Relaxed point defects in SnZn2S4 (I-4)

Each is one defect in a periodic cell, named by the atoms that it adds and removes. Nearby atoms may have rearranged, and its site needn't be the most stable one. Unless it was free, the lattice is the bulk crystal's, which may come from another functional.

One S vacancy (S31Sn8Zn16, charge +2), loosely relaxed in r2SCAN:
55
Lattice="-10.7487 0 0 0 -10.7487 0 -5.3744 -5.3744 10.8601" pbc="T T T"
Sn -10.694 -5.37 0.013
Sn -5.307 -5.35 0.027
Zn -2.765 -2.776 0.037
Sn -5.35 -0.035 0.026
Zn -7.975 -2.77 0.09
S -1.347 -6.791 1.366
S -6.768 -6.7 1.429
S -3.939 -9.448 1.453
S -9.306 -4.071 1.486
S -3.955 -4.056 1.526
S -6.807 -1.304 1.464
S -1.429 -1.349 1.455
Zn -5.36 -8.085 2.721
Zn -10.719 -2.72 2.754
Zn -5.388 -2.648 2.758
Zn -11.018 -7.732 3.112
S -9.415 -11.984 3.975
S -4.006 -11.991 3.999
S -12.125 -9.463 4.029
S -6.748 -9.473 3.983
S -4.035 -6.65 4.002
S -9.329 -6.583 4.018
S -12.112 -4.107 3.998
S -6.74 -4.079 4.003
Sn -8.068 -13.396 5.42
Sn -2.687 -13.416 5.429
Zn -5.385 -10.745 5.426
Zn -5.382 -5.355 5.419
Zn -10.732 -10.739 5.459
Sn -8.051 -8.083 5.454
Sn -2.751 -8.058 5.479
Zn -10.752 -5.334 5.459
S -12.016 -12.096 6.873
S -6.633 -12.113 6.872
S -9.474 -9.378 6.891
S -4.151 -9.385 6.902
S -12.014 -6.746 6.863
S -6.65 -6.716 6.87
S -4.122 -3.987 6.858
S -9.525 -3.937 6.867
Zn -8.153 -5.37 8.023
Zn -13.426 -5.327 8.032
Zn -8.047 -10.754 8.125
Zn -13.429 -10.721 8.107
S -12.033 -14.778 9.384
S -6.694 -14.754 9.363
S -14.785 -12.181 9.393
S -12.055 -9.352 9.443
S -14.625 -6.833 9.422
S -9.384 -6.802 9.433
S -9.376 -12.157 9.451
S -6.713 -9.341 9.467
Sn -5.73 -5.867 10.422
Zn -13.045 -13.12 10.511
Zn -8.08 -13.506 10.857

One S vacancy (S31Sn8Zn16, charge -2), loosely relaxed in r2SCAN:
55
Lattice="-10.7487 0 0 0 -10.7487 0 -5.3744 -5.3744 10.8601" pbc="T T T"
Sn -5.393 -5.313 0.031
Zn -2.634 -2.66 0.005
Sn -5.356 -0.017 0.014
Sn -10.424 -10.433 0.313
S -1.33 -1.385 1.335
S -1.395 -6.666 1.374
S -9.315 -4.065 1.383
S -6.832 -1.326 1.399
S -3.975 -9.423 1.451
S -6.782 -6.716 1.475
S -3.984 -3.992 1.451
Zn -10.782 -2.708 2.654
Zn -5.415 -2.647 2.727
Zn -5.315 -8.056 2.807
Zn -10.854 -7.73 2.952
S -11.607 -9.712 3.354
S -9.321 -12.176 3.965
S -4.09 -11.967 4.015
S -6.794 -9.458 3.987
S -12.116 -4.09 4.005
S -6.645 -4.139 4.023
S -3.951 -6.758 4.072
S -9.352 -6.486 4.059
Zn -10.697 -10.71 5.19
Sn -2.711 -13.405 5.4
Zn -5.247 -5.46 5.422
Zn -5.448 -10.729 5.512
Sn -13.29 -8.455 5.515
Sn -8.068 -8.022 5.454
Zn -10.849 -5.333 5.546
Sn -8.047 -2.797 5.453
S -12.048 -11.989 6.74
S -9.528 -9.408 6.785
S -6.709 -12.153 6.877
S -12.012 -6.658 6.947
S -6.655 -6.71 6.882
S -9.479 -4.027 6.923
S -4.104 -3.976 6.857
S -4.424 -9.453 7.092
Zn -13.577 -10.758 8.053
Zn -8.141 -10.789 8.092
Zn -13.514 -5.456 8.124
Zn -8.036 -5.365 8.225
S -12.103 -14.757 9.439
S -14.802 -12.246 9.444
S -12.164 -9.399 9.41
S -6.806 -9.384 9.399
S -9.428 -6.817 9.439
S -14.885 -6.736 9.432
S -6.717 -14.761 9.506
S -9.458 -12.141 9.479
Zn -13.181 -13.236 10.683
Zn -13.517 -8.006 10.746
Zn -8.047 -13.487 10.838
Sn -5.372 -10.712 10.8

One S vacancy (S31Sn8Zn16, charge +1, atomic moments summing to 0.7 μB), loosely relaxed in r2SCAN:
55
Lattice="-10.7487 0 0 0 -10.7487 0 -5.3744 -5.3744 10.8601" pbc="T T T"
Sn -10.683 -5.379 0.04
Sn -5.31 -5.377 0.033
Sn -5.349 -10.772 0.056
Zn -7.962 -2.746 0.093
Zn -2.77 -2.741 0.18
S -1.368 -6.781 1.38
S -6.782 -6.717 1.438
S -1.408 -1.298 1.439
S -3.933 -9.436 1.472
S -9.298 -4.065 1.489
S -6.791 -1.296 1.5
S -3.984 -4.097 1.566
Zn -5.354 -8.083 2.726
Zn -10.762 -2.659 2.669
Zn -5.391 -2.656 2.77
Zn -11.026 -7.746 3.097
S -9.426 -11.976 3.964
S -4.003 -12 4.002
S -12.139 -9.461 4.036
S -6.737 -9.473 3.994
S -9.315 -6.607 3.981
S -4.05 -6.649 4.037
S -12.1 -4.089 3.97
S -6.742 -4.073 4.03
Sn -13.417 -13.422 5.42
Sn -8.088 -13.376 5.414
Zn -5.373 -10.753 5.428
Zn -10.744 -5.34 5.397
Zn -10.734 -10.74 5.452
Sn -8.052 -8.081 5.454
Sn -2.743 -8.054 5.504
Zn -5.374 -5.33 5.458
S -11.963 -6.742 6.828
S -9.576 -3.917 6.819
S -12.025 -12.083 6.875
S -6.638 -12.104 6.866
S -9.475 -9.381 6.889
S -4.162 -9.386 6.911
S -6.717 -6.654 6.871
S -4.072 -3.988 6.875
Zn -8.055 -10.764 8.134
Zn -13.434 -10.71 8.128
Zn -13.362 -5.333 8.059
Zn -8.191 -5.227 8.085
S -6.676 -14.709 9.339
S -11.969 -14.741 9.381
S -14.788 -12.181 9.398
S -9.36 -12.169 9.47
S -12.035 -9.372 9.458
S -6.752 -9.374 9.531
S -14.449 -6.774 9.467
S -9.394 -6.787 9.474
Sn -5.979 -6.253 10.007
Zn -13.055 -13.138 10.511
Zn -8.018 -13.571 10.829

One Zn vacancy (S32Sn8Zn15, charge -2), loosely relaxed in r2SCAN:
55
Lattice="-10.7487 0 0 0 -10.7487 0 -5.3744 -5.3744 10.8601" pbc="T T T"
Sn -10.751 -10.747 0.023
Sn -5.377 -10.745 0.001
Zn -2.69 -8.048 0.02
Sn -0.003 -5.371 0.006
Zn -8.061 -2.698 0.019
S -9.347 -9.394 1.434
S -3.96 -9.428 1.441
S -6.781 -6.72 1.408
S -1.406 -6.702 1.44
S -9.338 -4.054 1.442
S -3.972 -4.037 1.41
S -1.399 -1.361 1.43
S -6.781 -1.329 1.437
Zn -5.366 -8.054 2.726
Zn -5.381 -2.7 2.734
Zn -10.789 -8.082 2.786
Zn -10.706 -2.672 2.785
S -4.036 -12.051 4.014
S -9.409 -12 3.977
S -12.093 -9.497 3.982
S -6.717 -9.444 4.011
S -9.382 -6.659 4.013
S -4.034 -6.649 4.006
S -12.118 -4.089 4.015
S -6.719 -4.101 4.012
Sn -8.123 -13.375 5.36
Zn -5.378 -10.75 5.433
Sn -13.379 -8.118 5.361
Zn -10.75 -5.378 5.425
Zn -5.373 -5.375 5.429
Sn -13.387 -13.384 5.498
Sn -8.115 -8.109 5.503
S -6.653 -12.128 6.847
S -4.093 -9.38 6.843
S -12.043 -6.728 6.849
S -9.453 -4.025 6.842
S -12.003 -12.136 6.905
S -9.507 -9.369 6.894
S -6.634 -6.721 6.856
S -4.113 -4.024 6.851
Zn -8.08 -10.7 8.043
Zn -13.423 -10.799 8.055
Zn -13.447 -5.368 8.107
Zn -8.053 -5.378 8.11
S -12.089 -14.719 9.422
S -14.8 -12.147 9.426
S -9.375 -12.135 9.425
S -12.123 -9.356 9.425
S -6.711 -9.351 9.423
S -9.414 -6.773 9.428
S -6.729 -14.721 9.451
S -14.773 -6.772 9.45
Zn -13.453 -13.438 10.839
Sn -10.754 -10.749 10.834
Zn -8.053 -8.063 10.842

One Zn vacancy (S32Sn8Zn15, charge -1, atomic moments summing to 0.7 μB), relaxed in r2SCAN:
55
Lattice="-10.7487 0 0 0 -10.7487 0 -5.3744 -5.3744 10.8601" pbc="T T T"
Sn -10.752 -10.745 0.014
Zn -2.688 -8.057 0.004
Zn -8.062 -2.697 0.006
S -9.34 -9.405 1.435
S -3.957 -9.424 1.439
S -6.788 -6.713 1.417
S -1.416 -6.704 1.432
S -9.339 -4.051 1.434
S -3.961 -4.042 1.421
S -6.788 -1.329 1.434
S -1.407 -1.343 1.432
Zn -10.79 -8.08 2.75
Zn -5.381 -8.064 2.715
Zn -5.368 -2.688 2.718
Zn -10.709 -2.668 2.751
S -4.02 -12.03 4.007
S -6.733 -9.463 4.01
S -4.033 -6.665 3.998
S -9.394 -6.648 3.992
S -12.11 -4.094 3.999
S -6.716 -4.088 4.002
S -9.485 -12.006 4.055
S -11.985 -9.492 4.088
Sn -8.114 -13.393 5.378
Zn -5.377 -10.752 5.435
Sn -13.387 -8.103 5.385
Zn -10.751 -5.376 5.425
Zn -5.376 -5.38 5.417
Sn -13.397 -13.403 5.466
Sn -8.11 -8.089 5.46
S -4.082 -9.396 6.846
S -6.631 -6.742 6.849
S -9.456 -4.032 6.848
S -4.121 -4.021 6.843
S -11.99 -12.19 6.939
S -6.672 -12.105 6.851
S -9.523 -9.325 6.914
S -12.039 -6.718 6.856
Zn -13.407 -10.795 8.068
Zn -8.101 -10.704 8.063
Zn -13.456 -5.368 8.11
Zn -8.039 -5.376 8.102
S -12.094 -14.715 9.416
S -6.72 -14.718 9.432
S -14.795 -12.15 9.421
S -9.392 -12.141 9.427
S -12.111 -9.355 9.424
S -6.716 -9.344 9.414
S -14.782 -6.775 9.439
S -9.398 -6.771 9.425
Zn -13.451 -13.435 10.846
Sn -10.752 -10.747 10.848
Sn -10.751 -16.12 10.858
Sn -5.381 -10.746 10.858
Zn -8.051 -8.066 10.852

One Sn vacancy (S32Sn7Zn16, charge -4), relaxed in r2SCAN:
55
Lattice="-10.7487 0 0 0 -10.7487 0 -5.3744 -5.3744 10.8601" pbc="T T T"
Sn -5.372 -10.748 0.007
Zn -8.176 -8.203 0.107
Zn -2.574 -2.552 0.098
S -3.966 -9.396 1.429
S -6.797 -6.696 1.404
S -1.408 -6.705 1.424
S -3.953 -4.062 1.406
S -9.337 -4.042 1.416
S -6.779 -1.361 1.418
S -9.289 -9.499 1.482
S -1.482 -1.249 1.482
Zn -10.621 -8.12 2.537
Zn -10.865 -2.606 2.521
Zn -5.391 -8.043 2.659
Zn -5.356 -2.708 2.656
S -9.41 -12.073 3.97
S -4.06 -12.047 4.009
S -12.083 -9.413 3.976
S -6.696 -9.446 4.012
S -4.058 -6.668 4.039
S -9.421 -6.63 4.003
S -12.064 -4.102 4.002
S -6.694 -4.08 4.041
Zn -10.744 -10.744 5.347
Sn -8.097 -13.442 5.45
Zn -5.378 -10.749 5.429
Sn -8.071 -8.029 5.412
Zn -10.752 -5.375 5.438
Sn -2.681 -2.715 5.405
Sn -13.4 -8.049 5.452
Zn -5.378 -5.378 5.509
S -12.028 -12.075 6.815
S -6.652 -12.095 6.849
S -9.458 -9.426 6.824
S -4.085 -9.412 6.841
S -12.005 -6.711 6.872
S -6.684 -6.74 6.888
S -9.477 -4.052 6.864
S -4.058 -4.02 6.876
Zn -8.068 -10.778 8.17
Zn -13.423 -10.73 8.166
Zn -13.509 -5.475 8.304
Zn -7.978 -5.272 8.308
S -12.083 -14.713 9.442
S -6.615 -14.698 9.395
S -14.748 -12.14 9.44
S -6.75 -9.354 9.436
S -14.879 -6.795 9.386
S -9.415 -6.782 9.437
S -9.393 -12.173 9.459
S -12.098 -9.335 9.452
Zn -13.591 -7.937 10.749
Zn -7.9 -13.573 10.768
Sn -10.747 -10.753 10.849
Sn -5.377 -10.748 10.856

One Sn vacancy (S32Sn7Zn16, charge -3, atomic moments summing to 0.6 μB), relaxed in r2SCAN:
55
Lattice="-10.7487 0 0 0 -10.7487 0 -5.3744 -5.3744 10.8601" pbc="T T T"
Sn -5.377 -10.744 0.002
Sn -0.001 -5.371 0.001
Zn -8.158 -8.19 0.067
Zn -2.59 -2.556 0.059
S -3.978 -9.394 1.432
S -6.797 -6.7 1.398
S -1.4 -6.724 1.416
S -9.346 -4.027 1.418
S -3.936 -4.046 1.401
S -6.768 -1.36 1.422
S -9.255 -9.505 1.485
S -1.482 -1.221 1.452
Zn -10.858 -2.596 2.532
Zn -10.641 -8.14 2.551
Zn -5.397 -8.048 2.674
Zn -5.351 -2.705 2.665
S -9.415 -12.056 3.967
S -4.044 -12.04 4.007
S -6.708 -9.459 4.02
S -12.086 -9.435 3.98
S -9.425 -6.652 3.993
S -4.053 -6.663 4.023
S -12.073 -4.079 3.991
S -6.697 -4.084 4.023
Zn -5.372 -10.751 5.44
Zn -10.746 -10.748 5.371
Sn -13.406 -8.052 5.435
Sn -8.068 -8.031 5.418
Zn -10.751 -5.369 5.421
Sn -8.092 -2.688 5.427
Sn -2.687 -2.709 5.419
Zn -5.377 -5.377 5.49
S -12.024 -12.09 6.832
S -9.464 -9.414 6.834
S -6.653 -12.116 6.857
S -4.084 -9.392 6.853
S -12.016 -6.707 6.855
S -6.676 -6.734 6.881
S -9.469 -4.039 6.852
S -4.063 -4.029 6.877
Zn -8.061 -10.762 8.158
Zn -13.427 -10.743 8.158
Zn -13.495 -5.475 8.278
Zn -8.002 -5.285 8.268
S -12.074 -14.708 9.421
S -14.765 -12.151 9.438
S -9.387 -12.162 9.45
S -12.102 -9.341 9.45
S -6.733 -9.344 9.433
S -9.432 -6.785 9.423
S -6.63 -14.848 9.528
S -14.871 -6.695 9.494
Zn -7.937 -13.561 10.768
Zn -13.557 -7.946 10.761
Sn -10.742 -10.748 10.854

One interstitial S atom (S33Sn8Zn16, charge -2), loosely relaxed in r2SCAN:
57
Lattice="-10.7487 0 0 0 -10.7487 0 -5.3744 -5.3744 10.8601" pbc="T T T"
Sn -10.762 -5.347 0.031
Sn -10.709 -0.049 0.086
S -9.314 -9.4 1.435
S -3.98 -9.41 1.378
S -6.755 -1.344 1.432
S -1.405 -6.689 1.473
S -5.446 -5.397 1.528
S -9.288 -4.067 1.455
S -1.394 -1.37 1.474
S -3.684 -3.86 1.62
S -7.188 -7.005 1.901
Zn -5.455 -8.199 2.72
Zn -10.725 -8.061 2.71
Zn -10.715 -2.72 2.738
Zn -5.238 -2.606 2.683
S -12.058 -9.472 4.027
S -4.032 -6.736 3.957
S -6.686 -3.999 3.997
S -9.402 -12.048 4.062
S -3.968 -11.94 4.062
S -6.74 -9.615 4.094
S -9.483 -6.65 4.102
S -12.034 -4.103 4.088
Zn -5.353 -5.379 5.334
Sn -13.421 -13.423 5.44
Sn -13.433 -8.056 5.429
Sn -8.04 -8.068 5.405
Sn -8.003 -13.413 5.501
Zn -5.334 -10.764 5.508
Zn -10.719 -10.739 5.481
Zn -10.738 -5.359 5.55
S -6.624 -6.706 6.811
S -4.084 -4.059 6.826
S -6.521 -12.142 6.918
S -12.084 -12.037 6.887
S -9.403 -9.39 6.884
S -4.169 -9.291 6.863
S -12.028 -6.75 6.887
S -9.437 -4.006 6.915
Zn -7.896 -10.684 8.121
Zn -13.519 -10.581 8.146
Zn -13.486 -5.458 8.15
Zn -8 -5.358 8.149
S -12.052 -9.197 9.242
S -9.078 -12.206 9.267
S -12.129 -14.805 9.404
S -14.84 -12.107 9.416
S -6.626 -9.252 9.429
S -9.365 -6.776 9.395
S -6.641 -14.777 9.481
S -14.772 -6.827 9.497
Sn -11.333 -11.509 10.121
Zn -13.39 -13.363 10.844
Zn -13.311 -8.169 10.836
Zn -8.073 -8.067 10.847
Sn -10.746 -5.413 10.826
Zn -8.003 -13.416 10.85

One interstitial S atom (S33Sn8Zn16, charge -1, atomic moments summing to 0.7 μB), loosely relaxed in r2SCAN:
57
Lattice="-10.7487 0 0 0 -10.7487 0 -5.3744 -5.3744 10.8601" pbc="T T T"
Zn -2.65 -8.06 0.003
Sn -10.749 -5.377 0.033
Zn -7.991 -2.76 -0.001
Sn -0.01 -0.069 0.019
S -3.97 -9.417 1.415
S -6.755 -1.328 1.419
S -9.403 -9.526 1.485
S -1.419 -6.699 1.464
S -9.309 -4.06 1.457
S -1.406 -1.358 1.457
S -7.115 -7.005 1.563
S -4.968 -5.168 1.551
S -3.558 -3.655 1.692
Zn -10.762 -8.079 2.726
Zn -5.456 -8.116 2.683
Zn -10.73 -2.709 2.739
Zn -5.262 -2.49 2.764
S -9.404 -12.038 4.045
S -12.08 -9.482 4.05
S -9.413 -6.674 4.023
S -4.028 -6.737 3.999
S -6.66 -3.99 3.985
S -3.947 -11.893 4.124
S -6.729 -9.553 4.054
S -12.032 -4.099 4.096
Sn -8.042 -8.079 5.424
Zn -5.354 -5.371 5.36
Sn -13.41 -13.426 5.473
Sn -8.027 -13.428 5.466
Zn -10.731 -10.756 5.485
Zn -5.371 -10.726 5.527
Sn -13.453 -8.086 5.468
Zn -10.711 -5.409 5.487
S -6.626 -6.713 6.824
S -4.089 -4.052 6.849
S -12.045 -12.072 6.923
S -6.58 -12.139 6.902
S -9.433 -9.393 6.89
S -4.168 -9.319 6.922
S -12.012 -6.767 6.88
S -9.443 -4.043 6.868
Zn -7.995 -10.751 8.133
Zn -13.507 -10.671 8.143
Zn -13.453 -5.438 8.127
Zn -8.016 -5.365 8.129
S -9.199 -12.315 9.256
S -12.102 -9.252 9.304
S -12.128 -14.755 9.406
S -6.664 -14.759 9.448
S -14.828 -12.162 9.43
S -6.662 -9.334 9.412
S -9.406 -6.769 9.372
S -14.767 -6.823 9.466
Sn -11.253 -11.377 10.343
Zn -8.014 -8.003 10.745
Sn -10.738 -5.376 10.832
Zn -13.585 -13.608 10.851

One interstitial Zn atom (S32Sn8Zn17, charge +2), relaxed in r2SCAN:
57
Lattice="-10.7487 0 0 0 -10.7487 0 -5.3744 -5.3744 10.8601" pbc="T T T"
S -9.299 -9.41 1.42
S -3.929 -9.43 1.417
S -6.788 -6.676 1.43
S -1.342 -6.736 1.368
S -9.291 -4.04 1.423
S -3.997 -3.973 1.36
S -6.786 -1.302 1.407
S -1.4 -1.288 1.414
Zn -5.402 -8.108 2.614
Zn -10.678 -2.612 2.611
Zn -2.674 -5.351 2.692
Zn -5.422 -2.605 2.747
Zn -10.662 -8.095 2.753
S -9.379 -12.004 3.969
S -4.002 -11.983 3.961
S -12.087 -9.467 3.965
S -6.712 -9.453 3.97
S -4.057 -6.679 4.021
S -9.358 -6.628 3.975
S -6.726 -4.075 3.97
S -12.031 -4.031 4.023
Sn -8.055 -13.404 5.421
Zn -10.718 -10.742 5.406
Zn -5.373 -10.721 5.407
Sn -8.033 -8.053 5.424
Sn -2.731 -13.357 5.468
Sn -13.356 -8.095 5.469
Zn -10.656 -5.417 5.466
Zn -5.431 -5.293 5.462
S -6.608 -12.101 6.843
S -9.475 -9.367 6.839
S -4.095 -9.366 6.85
S -11.987 -12.1 6.854
S -11.991 -6.711 6.865
S -6.615 -6.727 6.857
S -9.468 -3.984 6.854
S -4.089 -4.006 6.857
Zn -13.419 -10.734 8.108
Zn -8.036 -10.726 8.069
Zn -13.42 -5.361 8.145
Zn -8.045 -5.356 8.108
S -12.071 -14.684 9.403
S -6.688 -14.688 9.389
S -14.773 -12.151 9.396
S -9.373 -12.136 9.388
S -12.067 -9.307 9.384
S -6.707 -9.314 9.387
S -14.78 -6.775 9.405
S -9.403 -6.768 9.39
Sn -16.096 -16.088 10.83
Zn -8.097 -13.489 10.789
Zn -13.423 -13.429 10.843
Sn -10.795 -10.791 10.773
Sn -16.049 -10.668 10.778
Zn -13.414 -8.033 10.83
Zn -7.983 -7.967 10.784
Sn -10.742 -5.363 10.826

One interstitial Sn atom (S32Sn9Zn16, charge +4), relaxed in r2SCAN:
57
Lattice="-10.7487 0 0 0 -10.7487 0 -5.3744 -5.3744 10.8601" pbc="T T T"
S -1.273 -6.796 1.319
S -4.066 -3.908 1.309
S -3.937 -9.455 1.418
S -9.298 -9.417 1.422
S -6.817 -6.659 1.43
S -9.261 -4.049 1.429
S -6.789 -1.3 1.405
S -1.398 -1.258 1.413
Zn -5.484 -8.177 2.533
Zn -10.601 -2.535 2.532
Sn -2.672 -5.352 2.682
Zn -10.595 -8.172 2.848
Zn -5.499 -2.539 2.842
S -3.986 -11.949 3.947
S -9.373 -11.991 3.974
S -12.103 -9.51 3.961
S -6.718 -9.469 3.972
S -9.327 -6.623 3.97
S -6.762 -4.088 3.97
S -4.104 -6.737 4.072
S -11.979 -3.977 4.073
Sn -8.068 -13.401 5.43
Zn -10.701 -10.747 5.42
Zn -5.381 -10.719 5.409
Sn -8.018 -8.057 5.43
Sn -2.807 -13.293 5.531
Sn -13.28 -8.165 5.54
Zn -10.568 -5.499 5.54
Zn -5.516 -5.223 5.536
S -6.608 -12.104 6.844
S -9.469 -9.361 6.844
S -11.982 -12.104 6.866
S -4.105 -9.364 6.861
S -11.986 -6.705 6.901
S -6.605 -6.739 6.878
S -9.477 -3.979 6.873
S -4.095 -4.01 6.889
Zn -13.419 -10.733 8.114
Zn -8.039 -10.733 8.053
Zn -8.04 -5.355 8.113
Zn -13.417 -5.35 8.186
S -12.056 -14.663 9.404
S -6.67 -14.668 9.367
S -14.777 -12.168 9.382
S -9.379 -12.155 9.36
S -12.064 -9.289 9.37
S -6.708 -9.301 9.357
S -14.789 -6.783 9.398
S -9.419 -6.782 9.366
Zn -8.179 -13.584 10.711
Sn -10.86 -10.858 10.693
Sn -15.978 -10.592 10.699
Zn -7.906 -7.871 10.705
Sn -16.088 -16.075 10.809
Zn -13.433 -13.442 10.843
Zn -13.409 -8.017 10.823
Sn -10.75 -5.374 10.807

One interstitial Sn atom (S32Sn9Zn16, charge +2), loosely relaxed in r2SCAN:
57
Lattice="-10.7487 0 0 0 -10.7487 0 -5.3744 -5.3744 10.8601" pbc="T T T"
Zn -2.636 -2.669 0.019
S -6.435 -7.021 1.038
S -3.832 -9.508 1.416
S -9.294 -9.426 1.408
S -1.417 -6.695 1.435
S -3.913 -4.062 1.433
S -9.369 -3.965 1.395
S -6.746 -1.278 1.414
S -1.383 -1.317 1.456
Zn -10.856 -8.207 2.61
Zn -5.202 -2.513 2.6
Zn -5.19 -8.167 2.738
Sn -7.821 -5.585 2.848
Zn -10.786 -2.619 2.82
S -9.353 -11.978 4.001
S -3.9 -11.941 3.988
S -12.143 -9.548 3.992
S -6.708 -9.455 3.96
S -3.979 -6.631 3.977
S -12.101 -4.089 4.025
S -9.722 -6.889 4.232
S -6.426 -3.748 4.222
Zn -10.752 -10.747 5.445
Zn -5.31 -10.717 5.398
Sn -13.394 -8.063 5.431
Sn -13.425 -13.404 5.469
Sn -8.024 -8.153 5.506
Zn -5.233 -5.4 5.508
Sn -8.064 -13.273 5.56
Zn -10.858 -5.28 5.575
S -6.63 -6.716 6.825
S -11.977 -12.114 6.901
S -6.525 -12.047 6.907
S -9.453 -9.436 6.913
S -4.087 -9.357 6.862
S -11.996 -6.784 6.922
S -9.421 -4.001 6.877
S -4.053 -4.002 6.924
Zn -13.411 -10.724 8.096
Zn -7.933 -10.698 8.14
Zn -13.424 -5.436 8.14
Zn -8.015 -5.377 8.152
S -12.031 -14.762 9.324
S -9.263 -12.165 9.339
S -6.644 -14.72 9.403
S -14.762 -12.141 9.393
S -12.055 -9.324 9.397
S -6.638 -9.275 9.438
S -14.779 -6.828 9.42
S -9.358 -6.807 9.412
Zn -13.481 -13.575 10.68
Sn -10.573 -10.69 10.685
Zn -8.007 -13.471 10.835
Sn -5.4 -10.797 10.807
Zn -13.325 -7.986 10.807
Sn -16.097 -5.405 10.846
Sn -10.686 -5.358 10.809

One interstitial Sn atom (S32Sn9Zn16, charge +3, atomic moments summing to 0.7 μB), loosely relaxed in r2SCAN:
57
Lattice="-10.7487 0 0 0 -10.7487 0 -5.3744 -5.3744 10.8601" pbc="T T T"
Zn -2.628 -2.669 0.002
S -6.525 -6.918 1.229
S -9.46 -3.872 1.298
S -9.278 -9.455 1.43
S -3.851 -9.479 1.43
S -1.396 -6.691 1.446
S -3.882 -4.069 1.441
S -6.744 -1.295 1.428
S -1.405 -1.292 1.435
Zn -10.82 -8.199 2.598
Zn -5.209 -2.56 2.593
Sn -7.987 -5.409 2.699
Zn -5.177 -8.188 2.809
Zn -10.835 -2.565 2.838
S -9.338 -11.984 3.989
S -3.938 -11.987 3.991
S -12.097 -9.515 3.996
S -6.69 -9.495 3.981
S -3.945 -6.644 3.993
S -12.092 -4.098 4.007
S -9.539 -6.816 4.156
S -6.511 -3.917 4.157
Zn -5.302 -10.755 5.424
Zn -10.734 -10.744 5.438
Sn -13.373 -8.074 5.449
Sn -13.414 -13.415 5.46
Sn -7.941 -8.17 5.542
Zn -5.203 -5.467 5.536
Sn -8.097 -13.314 5.551
Zn -10.838 -5.276 5.551
S -11.961 -12.117 6.881
S -6.553 -12.098 6.899
S -9.453 -9.412 6.9
S -4.079 -9.373 6.864
S -11.963 -6.769 6.908
S -6.593 -6.734 6.889
S -9.432 -4.016 6.891
S -4.063 -3.998 6.905
Zn -7.995 -10.75 8.133
Zn -13.398 -10.738 8.085
Zn -13.386 -5.384 8.126
Zn -8.018 -5.381 8.174
S -12.013 -14.716 9.369
S -6.651 -14.707 9.406
S -14.734 -12.151 9.404
S -9.326 -12.198 9.38
S -12.05 -9.336 9.399
S -6.673 -9.3 9.388
S -14.76 -6.789 9.386
S -9.37 -6.809 9.418
Zn -13.485 -13.58 10.731
Sn -5.442 -10.822 10.747
Sn -10.574 -10.672 10.718
Zn -13.297 -7.935 10.753
Sn -16.091 -5.393 10.836
Sn -10.682 -5.359 10.83
Zn -8.003 -13.471 10.854

S in place of one Zn atom (S33Sn8Zn15, charge +4), loosely relaxed in r2SCAN:
56
Lattice="-10.7487 0 0 0 -10.7487 0 -5.3744 -5.3744 10.8601" pbc="T T T"
Zn -8.04 -2.644 0.002
Zn -2.739 -2.64 0.002
S -3.934 -9.461 1.448
S -6.737 -6.67 1.445
S -1.439 -1.304 1.44
S -9.38 -9.243 1.467
S -1.22 -6.775 1.514
S -9.29 -3.999 1.468
S -3.924 -4.049 1.466
S -6.853 -1.223 1.461
Zn -5.665 -2.908 2.361
S -10.704 -8.045 2.566
Zn -5.336 -8.061 2.693
Zn -10.753 -2.654 2.707
S -9.449 -6.741 3.704
S -9.449 -11.965 3.989
S -6.651 -9.534 3.976
S -3.966 -6.69 3.992
S -6.712 -4.075 3.99
S -12.177 -4.029 3.96
S -3.514 -11.5 4.268
S -12.726 -10.092 4.254
Sn -8.082 -13.395 5.383
Sn -8.032 -8.184 5.387
Zn -10.905 -5.355 5.359
Zn -5.31 -5.354 5.365
Sn -13.265 -13.412 5.627
Zn -10.76 -10.942 5.6
Zn -5.388 -10.599 5.636
Sn -2.891 -8.104 5.607
S -6.699 -6.714 6.73
S -9.491 -4.094 6.718
S -9.531 -9.377 6.827
S -12 -6.809 6.809
S -4.101 -3.984 6.847
S -6.621 -12.143 6.851
S -11.891 -12.194 7.158
S -4.231 -9.31 7.166
Zn -8.035 -10.747 8.085
Zn -13.401 -5.355 8.088
Zn -8.108 -5.401 8.073
Zn -13.408 -10.732 8.196
S -6.711 -14.694 9.342
S -12.086 -14.72 9.434
S -14.808 -12.173 9.418
S -9.326 -12.146 9.443
S -9.435 -6.792 9.391
S -14.758 -6.72 9.445
S -12.063 -9.308 9.455
S -6.767 -9.334 9.472
Zn -8.153 -13.603 10.775
Zn -13.296 -13.284 10.779
Sn -10.7 -10.743 10.837
Sn -15.99 -10.616 10.787
Sn -10.731 -5.381 10.842
Sn -5.494 -5.421 10.777

S in place of one Zn atom (S33Sn8Zn15, charge +2), relaxed in r2SCAN:
56
Lattice="-10.7487 0 0 0 -10.7487 0 -5.3744 -5.3744 10.8601" pbc="T T T"
Sn -5.373 -5.34 0.031
Zn -8.014 -2.695 0.04
Zn -2.74 -2.69 0.045
Sn -5.388 -0.033 0.023
S -9.413 -9.332 1.341
S -1.242 -6.882 1.437
S -6.79 -6.691 1.443
S -3.968 -9.449 1.459
S -3.951 -4.056 1.495
S -9.308 -4.043 1.477
S -6.819 -1.307 1.482
S -1.43 -1.323 1.453
S -10.681 -8.117 2.473
Zn -5.38 -8.06 2.725
Zn -10.75 -2.679 2.739
Zn -5.387 -2.682 2.755
S -9.418 -12.002 4
S -12.367 -9.695 4.036
S -6.735 -9.46 4.008
S -4.036 -6.643 3.997
S -9.167 -6.402 4.025
S -12.109 -4.095 3.989
S -4.045 -12.017 4.051
S -6.735 -4.086 4.056
Zn -10.79 -10.75 5.44
Sn -2.738 -8.065 5.449
Zn -10.749 -5.367 5.42
Sn -13.431 -13.443 5.458
Sn -8.093 -13.404 5.464
Zn -5.403 -10.729 5.478
Sn -8.029 -8.024 5.452
Zn -5.364 -5.374 5.466
S -9.506 -9.347 6.83
S -11.994 -6.769 6.834
S -12.003 -12.135 6.905
S -6.656 -12.108 6.901
S -4.139 -9.367 6.921
S -6.612 -6.738 6.922
S -9.517 -4 6.885
S -4.099 -4.013 6.894
Zn -13.413 -10.728 8.102
Zn -8.092 -10.725 8.089
Zn -13.409 -5.39 8.081
Zn -8.102 -5.391 8.095
S -12.084 -14.747 9.43
S -6.723 -14.701 9.375
S -14.791 -12.16 9.388
S -12.082 -9.333 9.436
S -14.738 -6.802 9.439
S -9.416 -6.792 9.442
S -9.393 -12.116 9.463
S -6.761 -9.355 9.477
Zn -13.304 -13.309 10.746
Sn -5.493 -5.487 10.74
Zn -8.202 -13.589 10.765
Sn -16.006 -10.655 10.794
